Relaxed structures from a DFT study of the Ga vacancy at the threading edge (a-type) dislocation in GaN (P63mc)

They can include metastable forms and reference structures, such as a clean host or a free molecule. Learned potentials proposed many of the starting structures, and made any amorphous part.

The defect in the dipole's cell (Ga339N340, charge +3), relaxed in r2SCAN:
679
Lattice="27.1054 0 -0.0001 1.511 27.6512 -0.0001 0 0 10.3674" pbc="T T T"
Ga 22.863 1.601 0
Ga 26.248 1.743 0.002
Ga 12.828 1.75 -0.001
Ga 2.557 1.918 0.003
Ga 9.431 1.926 0.001
Ga 5.998 2.088 0.004
Ga 0.713 4.493 0.001
Ga 4.135 4.698 0.017
Ga 7.854 4.712 0.015
Ga 1.942 7.35 0.007
Ga 10.043 7.393 0.004
Ga 4.788 7.809 0.007
Ga 7.2 7.824 0.006
Ga 21.074 9.755 0.001
Ga 24.167 9.843 0.004
Ga 11.893 10.13 0.002
Ga 27.189 10.052 0.007
Ga 2.995 10.403 0.009
Ga 8.979 10.438 0.007
Ga 5.986 10.64 0.009
Ga 19.514 12.515 0.002
Ga 22.579 12.548 0.005
Ga 25.578 12.775 0.008
Ga 1.43 13.076 0.005
Ga 10.528 13.135 0.001
Ga 4.438 13.301 0.008
Ga 7.516 13.319 0.006
Ga 21.035 15.218 0.005
Ga 23.997 15.474 0.029
Ga 26.959 15.785 0.007
Ga 2.875 15.996 0.006
Ga 9.049 16.031 0.002
Ga 5.96 16.077 0.004
Ga 19.637 18.036 0.039
Ga 22.383 18.15 0.034
Ga 16.749 18.408 -0.001
Ga 25.297 18.496 0.026
Ga 1.239 18.697 0.009
Ga 4.359 18.807 0.003
Ga 7.505 18.824 0
Ga 15.624 21.283 0.002
Ga 26.45 21.337 0.02
Ga 2.627 21.488 0.003
Ga 5.885 21.555 -0.001
Ga 21.054 23.722 0.009
Ga 17.559 23.88 0.002
Ga 24.53 23.909 0.015
Ga 27.933 24.093 0.002
Ga 4.19 24.232 -0.001
Ga 19.356 26.495 -0.001
Ga 22.726 26.502 0.001
Ga 15.957 26.644 0
Ga 26.136 26.659 0.003
Ga 2.439 26.83 0.002
Ga 12.566 26.821 -0.001
Ga 5.835 26.973 0
Ga 9.183 26.97 -0.001
Ga 18.926 21.114 0.054
Ga 23.13 21.131 0.067
N 17.969 9.797 1.943
N 21.078 9.764 1.944
N 14.897 9.947 1.945
N 24.176 9.854 1.947
N 11.867 10.141 1.947
N 3.033 10.389 1.936
N 8.938 10.424 1.935
N 5.984 10.666 1.922
N 19.517 12.529 1.935
N 22.572 12.566 1.939
N 16.501 12.698 1.938
N 25.561 12.808 1.948
N 13.506 12.915 1.942
N 1.423 13.085 1.943
N 10.531 13.141 1.939
N 4.428 13.31 1.938
N 7.522 13.327 1.936
N 21.023 15.226 1.919
N 18.057 15.425 1.93
N 15.093 15.686 1.94
N 26.94 15.807 1.946
N 12.094 15.884 1.94
N 2.862 16.004 1.943
N 9.058 16.04 1.94
N 5.959 16.08 1.942
N 19.61 18.108 1.936
N 22.266 18.303 1.949
N 16.737 18.433 1.931
N 13.716 18.619 1.939
N 1.227 18.699 1.948
N 4.356 18.803 1.947
N 7.506 18.822 1.945
N 10.638 18.757 1.942
N 19.522 1.53 1.963
N 16.193 1.581 1.963
N 22.862 1.576 1.964
N 12.826 1.727 1.964
N 26.254 1.72 1.966
N 2.564 1.901 1.971
N 9.427 1.91 1.97
N 5.999 2.074 1.98
N 17.879 4.272 1.958
N 21.168 4.26 1.958
N 24.481 4.333 1.962
N 14.581 4.362 1.96
N 0.74 4.491 1.969
N 11.239 4.523 1.968
N 4.175 4.704 1.986
N 7.815 4.719 1.985
N 19.523 6.998 1.952
N 22.741 7.023 1.954
N 16.313 7.063 1.952
N 25.969 7.143 1.957
N 13.106 7.205 1.956
N 2.111 7.364 1.963
N 9.87 7.406 1.961
N 5.205 7.804 1.953
N 6.781 7.813 1.952
N 27.211 10.067 1.95
N 23.958 15.544 1.958
N 25.27 18.523 1.953
N 19.036 21.01 1.99
N 23.137 21.121 1.966
N 15.65 21.259 1.954
N 26.451 21.318 1.966
N 12.379 21.429 1.951
N 2.627 21.471 1.956
N 5.887 21.542 1.953
N 9.134 21.526 1.951
N 21.037 23.675 1.98
N 17.583 23.819 1.967
N 24.53 23.889 1.973
N 14.179 24.03 1.959
N 27.933 24.064 1.962
N 4.189 24.208 1.96
N 10.83 24.191 1.958
N 7.513 24.253 1.959
N 19.358 26.462 1.969
N 22.717 26.471 1.97
N 15.967 26.605 1.964
N 26.135 26.63 1.966
N 2.439 26.801 1.965
N 12.572 26.792 1.963
N 5.833 26.952 1.968
N 9.189 26.95 1.967
Ga 20.529 19.723 2.528
Ga 17.853 0.672 2.59
Ga 21.197 0.677 2.591
Ga 14.487 0.802 2.59
Ga 24.583 0.814 2.593
Ga 0.884 0.983 2.596
Ga 11.098 0.98 2.593
Ga 4.307 1.148 2.595
Ga 7.688 1.148 2.594
Ga 16.218 3.428 2.59
Ga 19.521 3.376 2.59
Ga 22.833 3.419 2.592
Ga 12.889 3.566 2.593
Ga 26.183 3.552 2.595
Ga 2.478 3.729 2.604
Ga 9.508 3.743 2.601
Ga 5.997 3.937 2.61
Ga 17.906 6.112 2.59
Ga 21.136 6.099 2.591
Ga 14.682 6.203 2.59
Ga 24.377 6.169 2.593
Ga 0.526 6.32 2.593
Ga 11.452 6.358 2.59
Ga 3.802 6.505 2.606
Ga 8.187 6.523 2.604
Ga 19.517 8.833 2.592
Ga 16.394 8.902 2.592
Ga 22.652 8.858 2.594
Ga 13.32 9.05 2.594
Ga 25.758 8.979 2.598
Ga 1.689 9.196 2.604
Ga 10.293 9.245 2.602
Ga 4.599 9.585 2.602
Ga 7.38 9.6 2.601
Ga 17.969 11.623 2.592
Ga 21.056 11.588 2.594
Ga 24.131 11.684 2.597
Ga 14.941 11.792 2.59
Ga 27.132 11.921 2.597
Ga 11.945 12.001 2.592
Ga 2.991 12.227 2.599
Ga 8.973 12.263 2.596
Ga 5.98 12.444 2.601
Ga 19.495 14.333 2.593
Ga 22.576 14.374 2.601
Ga 16.499 14.53 2.586
Ga 25.537 14.657 2.596
Ga 13.528 14.768 2.588
Ga 1.407 14.926 2.595
Ga 10.532 14.983 2.59
Ga 4.428 15.127 2.597
Ga 7.502 15.145 2.595
Ga 21.034 16.994 2.564
Ga 18.075 17.238 2.588
Ga 23.857 17.413 2.586
Ga 15.157 17.534 2.586
Ga 26.857 17.649 2.599
Ga 12.133 17.726 2.587
Ga 2.819 17.834 2.593
Ga 5.937 17.909 2.591
Ga 9.057 17.87 2.589
Ga 17.2 20.227 2.569
Ga 24.827 20.338 2.562
Ga 13.946 20.446 2.576
Ga 28.135 20.525 2.585
Ga 4.276 20.634 2.587
Ga 10.726 20.588 2.583
Ga 7.506 20.654 2.586
Ga 19.271 22.886 2.591
Ga 22.855 22.898 2.579
Ga 15.818 23.097 2.583
Ga 26.279 23.146 2.587
Ga 2.542 23.302 2.588
Ga 12.463 23.264 2.584
Ga 5.86 23.375 2.588
Ga 9.156 23.361 2.587
Ga 21.042 25.563 2.592
Ga 17.633 25.683 2.586
Ga 24.463 25.72 2.591
Ga 14.23 25.871 2.588
Ga 27.874 25.897 2.591
Ga 4.162 26.046 2.591
Ga 10.851 26.032 2.589
Ga 7.51 26.093 2.59
N 17.906 6.12 4.543
N 21.132 6.109 4.544
N 14.695 6.208 4.543
N 24.363 6.178 4.545
N 0.473 6.318 4.545
N 11.507 6.354 4.543
N 3.638 6.5 4.543
N 8.355 6.518 4.542
N 19.514 8.832 4.536
N 16.392 8.895 4.535
N 22.65 8.854 4.538
N 13.324 9.033 4.537
N 25.754 8.965 4.539
N 1.679 9.168 4.542
N 10.308 9.217 4.541
N 4.561 9.559 4.518
N 7.423 9.575 4.518
N 17.961 11.615 4.53
N 21.057 11.58 4.532
N 24.144 11.667 4.535
N 14.928 11.772 4.532
N 27.157 11.887 4.538
N 11.931 11.973 4.537
N 3.003 12.201 4.531
N 8.966 12.239 4.529
N 5.982 12.402 4.521
N 19.497 14.327 4.523
N 22.586 14.359 4.531
N 16.49 14.513 4.525
N 25.575 14.608 4.534
N 13.517 14.744 4.533
N 1.428 14.9 4.536
N 10.521 14.961 4.532
N 4.44 15.102 4.531
N 7.496 15.12 4.53
N 21.038 16.998 4.49
N 18.08 17.223 4.515
N 23.95 17.31 4.518
N 15.165 17.515 4.533
N 26.881 17.624 4.543
N 12.133 17.71 4.535
N 2.83 17.819 4.537
N 5.939 17.898 4.536
N 9.053 17.857 4.535
N 20.359 19.871 4.533
N 17.188 20.242 4.533
N 24.882 20.318 4.541
N 13.945 20.448 4.538
N 28.143 20.528 4.546
N 4.278 20.64 4.544
N 10.725 20.59 4.541
N 7.505 20.659 4.542
N 12.461 23.285 4.549
N 5.861 23.397 4.549
N 9.155 23.38 4.548
N 17.849 0.695 4.557
N 21.199 0.702 4.558
N 14.477 0.836 4.554
N 24.588 0.85 4.557
N 0.892 1.026 4.559
N 11.088 1.018 4.557
N 4.316 1.194 4.566
N 7.68 1.192 4.565
N 16.214 3.448 4.551
N 19.52 3.395 4.551
N 22.835 3.442 4.553
N 12.884 3.591 4.554
N 26.187 3.582 4.556
N 2.486 3.768 4.568
N 9.501 3.778 4.567
N 5.997 4.016 4.586
N 19.24 22.926 4.565
N 22.842 22.964 4.562
N 15.814 23.121 4.552
N 26.28 23.174 4.557
N 2.544 23.329 4.552
N 21.038 25.583 4.569
N 17.622 25.722 4.555
N 24.463 25.756 4.559
N 14.222 25.906 4.553
N 27.879 25.936 4.556
N 4.169 26.083 4.556
N 7.51 26.124 4.555
N 10.844 26.065 4.555
Ga 19.64 18.079 5.123
Ga 18.89 21.096 5.117
Ga 16.193 1.605 5.181
Ga 19.524 1.553 5.181
Ga 22.863 1.601 5.183
Ga 26.248 1.744 5.185
Ga 12.828 1.751 5.182
Ga 2.558 1.919 5.186
Ga 9.431 1.927 5.184
Ga 5.998 2.088 5.187
Ga 17.882 4.285 5.18
Ga 21.164 4.275 5.181
Ga 24.469 4.347 5.182
Ga 14.592 4.373 5.18
Ga 0.713 4.493 5.185
Ga 11.265 4.523 5.182
Ga 4.135 4.698 5.2
Ga 7.854 4.712 5.199
Ga 19.521 7.001 5.18
Ga 22.724 7.026 5.181
Ga 16.328 7.063 5.179
Ga 25.916 7.141 5.182
Ga 13.16 7.201 5.179
Ga 1.942 7.35 5.19
Ga 10.043 7.393 5.188
Ga 4.788 7.809 5.19
Ga 7.2 7.824 5.19
Ga 17.969 9.789 5.182
Ga 21.074 9.756 5.184
Ga 24.167 9.843 5.187
Ga 14.905 9.934 5.181
Ga 11.893 10.13 5.185
Ga 27.19 10.053 5.189
Ga 2.995 10.403 5.192
Ga 8.979 10.438 5.19
Ga 5.986 10.64 5.193
Ga 19.515 12.516 5.184
Ga 22.578 12.549 5.189
Ga 16.492 12.677 5.179
Ga 25.579 12.775 5.185
Ga 13.5 12.895 5.18
Ga 1.43 13.076 5.187
Ga 10.528 13.135 5.184
Ga 4.438 13.301 5.191
Ga 7.516 13.319 5.189
Ga 21.032 15.231 5.187
Ga 18.05 15.394 5.176
Ga 24.005 15.478 5.183
Ga 15.082 15.66 5.178
Ga 26.96 15.785 5.189
Ga 12.085 15.868 5.181
Ga 2.876 15.996 5.187
Ga 9.049 16.031 5.185
Ga 5.96 16.077 5.186
Ga 22.395 18.081 5.237
Ga 16.743 18.415 5.178
Ga 25.29 18.502 5.189
Ga 13.716 18.607 5.179
Ga 1.239 18.698 5.186
Ga 4.359 18.807 5.184
Ga 7.504 18.824 5.183
Ga 10.634 18.752 5.181
Ga 23.19 21.152 5.154
Ga 15.614 21.282 5.154
Ga 26.46 21.336 5.168
Ga 12.366 21.442 5.174
Ga 2.63 21.488 5.18
Ga 9.128 21.537 5.179
Ga 5.885 21.555 5.18
Ga 21.05 23.709 5.193
Ga 17.559 23.884 5.182
Ga 24.533 23.917 5.185
Ga 14.166 24.065 5.178
Ga 27.935 24.096 5.183
Ga 4.19 24.233 5.182
Ga 10.822 24.213 5.18
Ga 7.51 24.271 5.181
Ga 19.356 26.493 5.181
Ga 22.724 26.501 5.183
Ga 15.957 26.645 5.18
Ga 26.137 26.661 5.185
Ga 2.44 26.831 5.184
Ga 12.565 26.822 5.181
Ga 5.835 26.973 5.184
Ga 9.183 26.97 5.183
N 21.623 19.918 5.299
N 19.523 1.529 7.146
N 16.194 1.581 7.147
N 22.862 1.573 7.148
N 12.824 1.731 7.148
N 26.254 1.72 7.149
N 17.879 4.271 7.141
N 21.168 4.258 7.142
N 24.48 4.331 7.145
N 14.582 4.362 7.144
N 19.523 6.997 7.135
N 22.74 7.021 7.137
N 16.313 7.062 7.136
N 25.969 7.139 7.141
N 13.106 7.205 7.139
N 2.114 7.36 7.146
N 9.87 7.406 7.145
N 5.207 7.803 7.136
N 6.782 7.812 7.136
N 17.97 9.797 7.126
N 21.078 9.761 7.128
N 24.177 9.848 7.13
N 14.897 9.946 7.129
N 11.867 10.141 7.131
N 27.217 10.054 7.132
N 3.035 10.385 7.12
N 8.938 10.423 7.118
N 5.986 10.665 7.106
N 19.521 12.528 7.118
N 22.573 12.558 7.123
N 16.501 12.694 7.121
N 25.579 12.774 7.127
N 13.507 12.914 7.126
N 1.428 13.077 7.126
N 10.532 13.14 7.123
N 4.431 13.308 7.121
N 7.524 13.327 7.12
N 21.031 15.24 7.108
N 18.056 15.407 7.109
N 24.016 15.46 7.121
N 15.094 15.684 7.123
N 26.957 15.793 7.132
N 12.095 15.883 7.123
N 2.873 16.002 7.126
N 9.06 16.039 7.124
N 5.964 16.079 7.125
N 22.479 18.01 7.145
N 19.625 18.057 7.058
N 16.734 18.44 7.124
N 25.326 18.504 7.137
N 13.71 18.621 7.123
N 1.261 18.704 7.128
N 4.37 18.805 7.129
N 7.511 18.823 7.128
N 10.637 18.758 7.126
N 18.742 21.124 7.078
N 23.424 21.173 7.116
N 15.545 21.295 7.117
N 26.547 21.342 7.128
N 12.348 21.438 7.13
N 2.659 21.48 7.135
N 5.895 21.545 7.135
N 9.127 21.529 7.134
N 14.162 24.046 7.141
N 27.945 24.075 7.145
N 4.194 24.214 7.143
N 10.824 24.196 7.141
N 7.513 24.256 7.143
N 15.959 26.617 7.147
N 26.137 26.63 7.149
N 2.442 26.805 7.148
N 12.567 26.799 7.146
N 2.565 1.902 7.154
N 9.426 1.913 7.153
N 5.999 2.075 7.164
N 0.74 4.49 7.152
N 11.239 4.524 7.151
N 4.176 4.704 7.169
N 7.815 4.72 7.169
N 21.041 23.639 7.17
N 17.553 23.853 7.151
N 24.543 23.892 7.152
N 19.358 26.457 7.152
N 22.717 26.463 7.153
N 5.834 26.955 7.151
N 9.188 26.953 7.15
Ga 22.26 19.813 7.572
Ga 17.855 0.671 7.774
Ga 21.196 0.674 7.775
Ga 14.484 0.809 7.775
Ga 24.584 0.815 7.778
Ga 0.885 0.986 7.78
Ga 11.096 0.984 7.777
Ga 4.308 1.15 7.779
Ga 7.687 1.15 7.778
Ga 16.219 3.428 7.774
Ga 19.522 3.376 7.774
Ga 22.832 3.417 7.776
Ga 12.888 3.569 7.777
Ga 26.183 3.552 7.779
Ga 2.478 3.73 7.787
Ga 9.508 3.745 7.785
Ga 5.997 3.938 7.794
Ga 17.906 6.112 7.774
Ga 21.136 6.097 7.775
Ga 14.682 6.203 7.774
Ga 24.377 6.167 7.776
Ga 0.526 6.318 7.777
Ga 11.452 6.359 7.774
Ga 3.804 6.504 7.79
Ga 8.187 6.524 7.788
Ga 19.517 8.832 7.776
Ga 16.395 8.901 7.776
Ga 22.652 8.855 7.778
Ga 13.32 9.049 7.778
Ga 25.759 8.974 7.782
Ga 1.694 9.189 7.789
Ga 10.293 9.245 7.785
Ga 4.602 9.583 7.786
Ga 7.381 9.599 7.785
Ga 17.971 11.623 7.776
Ga 21.057 11.583 7.778
Ga 24.134 11.676 7.781
Ga 14.941 11.789 7.774
Ga 27.146 11.902 7.782
Ga 11.946 12 7.776
Ga 2.997 12.223 7.782
Ga 8.974 12.262 7.78
Ga 5.983 12.442 7.785
Ga 19.505 14.329 7.777
Ga 22.584 14.364 7.78
Ga 16.495 14.52 7.772
Ga 25.579 14.602 7.784
Ga 13.527 14.766 7.771
Ga 1.424 14.917 7.78
Ga 10.533 14.981 7.774
Ga 4.435 15.124 7.781
Ga 7.505 15.144 7.779
Ga 21.044 16.991 7.805
Ga 18.056 17.201 7.761
Ga 24.041 17.25 7.825
Ga 15.144 17.528 7.771
Ga 26.918 17.635 7.78
Ga 12.129 17.724 7.77
Ga 2.842 17.831 7.779
Ga 5.945 17.907 7.776
Ga 9.057 17.869 7.773
Ga 19.682 19.736 7.823
Ga 16.997 20.268 7.772
Ga 25.07 20.328 7.801
Ga 13.89 20.452 7.766
Ga 28.197 20.529 7.775
Ga 4.294 20.635 7.773
Ga 10.71 20.589 7.768
Ga 7.507 20.654 7.771
Ga 19.214 22.927 7.778
Ga 22.905 22.939 7.794
Ga 15.79 23.122 7.767
Ga 26.305 23.159 7.772
Ga 2.552 23.308 7.772
Ga 12.452 23.271 7.768
Ga 5.863 23.378 7.772
Ga 9.153 23.364 7.77
Ga 21.042 25.556 7.773
Ga 17.62 25.704 7.773
Ga 24.469 25.726 7.777
Ga 14.222 25.883 7.772
Ga 27.88 25.904 7.777
Ga 4.164 26.049 7.775
Ga 10.849 26.036 7.773
Ga 7.51 26.096 7.774
N 21.771 19.873 9.52
N 17.849 0.696 9.74
N 21.2 0.703 9.741
N 14.477 0.836 9.739
N 24.588 0.849 9.74
N 0.892 1.025 9.744
N 11.088 1.017 9.742
N 4.316 1.194 9.75
N 7.68 1.192 9.749
N 16.214 3.448 9.735
N 19.52 3.395 9.735
N 22.835 3.442 9.736
N 12.884 3.591 9.738
N 26.187 3.581 9.74
N 17.906 6.12 9.727
N 21.132 6.109 9.728
N 14.695 6.208 9.727
N 24.363 6.178 9.729
N 0.474 6.318 9.729
N 11.506 6.354 9.727
N 3.638 6.5 9.727
N 8.355 6.518 9.726
N 19.514 8.831 9.72
N 16.392 8.894 9.719
N 22.65 8.854 9.722
N 13.324 9.033 9.72
N 25.755 8.964 9.723
N 1.679 9.168 9.727
N 10.308 9.217 9.725
N 4.561 9.559 9.702
N 7.423 9.575 9.701
N 17.96 11.614 9.713
N 21.057 11.579 9.716
N 24.146 11.665 9.719
N 14.928 11.772 9.716
N 27.157 11.886 9.724
N 11.931 11.973 9.72
N 3.004 12.201 9.715
N 8.966 12.239 9.713
N 5.982 12.402 9.705
N 19.495 14.324 9.704
N 22.59 14.355 9.71
N 16.49 14.513 9.71
N 25.571 14.607 9.726
N 13.518 14.744 9.717
N 1.428 14.9 9.72
N 10.521 14.961 9.716
N 4.44 15.102 9.716
N 7.496 15.121 9.714
N 21.034 16.993 9.706
N 18.091 17.223 9.687
N 23.954 17.299 9.746
N 15.168 17.514 9.714
N 26.886 17.622 9.724
N 12.135 17.71 9.718
N 2.831 17.82 9.723
N 5.939 17.898 9.721
N 9.054 17.857 9.719
N 20.216 19.814 9.657
N 17.207 20.249 9.733
N 24.876 20.31 9.748
N 13.952 20.449 9.729
N 28.138 20.529 9.736
N 4.277 20.64 9.73
N 10.727 20.591 9.727
N 7.506 20.659 9.727
N 19.242 22.916 9.748
N 22.84 22.955 9.749
N 15.813 23.117 9.735
N 26.279 23.169 9.739
N 2.544 23.328 9.736
N 12.461 23.284 9.733
N 5.861 23.397 9.733
N 9.155 23.38 9.732
N 21.037 25.588 9.746
N 17.622 25.721 9.742
N 24.463 25.751 9.744
N 14.223 25.905 9.738
N 27.879 25.935 9.741
N 4.169 26.083 9.741
N 7.51 26.124 9.739
N 10.844 26.065 9.739
N 2.486 3.768 9.752
N 9.501 3.778 9.751
N 5.997 4.016 9.77
Ga 16.193 1.606 10.365
Ga 19.524 1.553 10.366
Ga 17.882 4.285 10.364
Ga 21.164 4.274 10.365
Ga 24.469 4.347 10.366
Ga 14.592 4.373 10.364
Ga 11.265 4.523 10.366
Ga 19.521 7.001 10.364
Ga 22.724 7.026 10.365
Ga 16.328 7.063 10.363
Ga 25.916 7.141 10.366
Ga 13.16 7.201 10.362
Ga 17.968 9.788 10.366
Ga 14.905 9.934 10.365
Ga 16.492 12.677 10.365
Ga 13.5 12.895 10.365
Ga 18.05 15.393 10.366
Ga 15.083 15.659 10.364
Ga 12.085 15.868 10.366
Ga 13.719 18.605 10.365
Ga 10.635 18.752 10.366
Ga 12.37 21.442 10.364
Ga 9.129 21.537 10.365
Ga 14.167 24.063 10.365
Ga 10.823 24.213 10.364
Ga 7.51 24.271 10.365
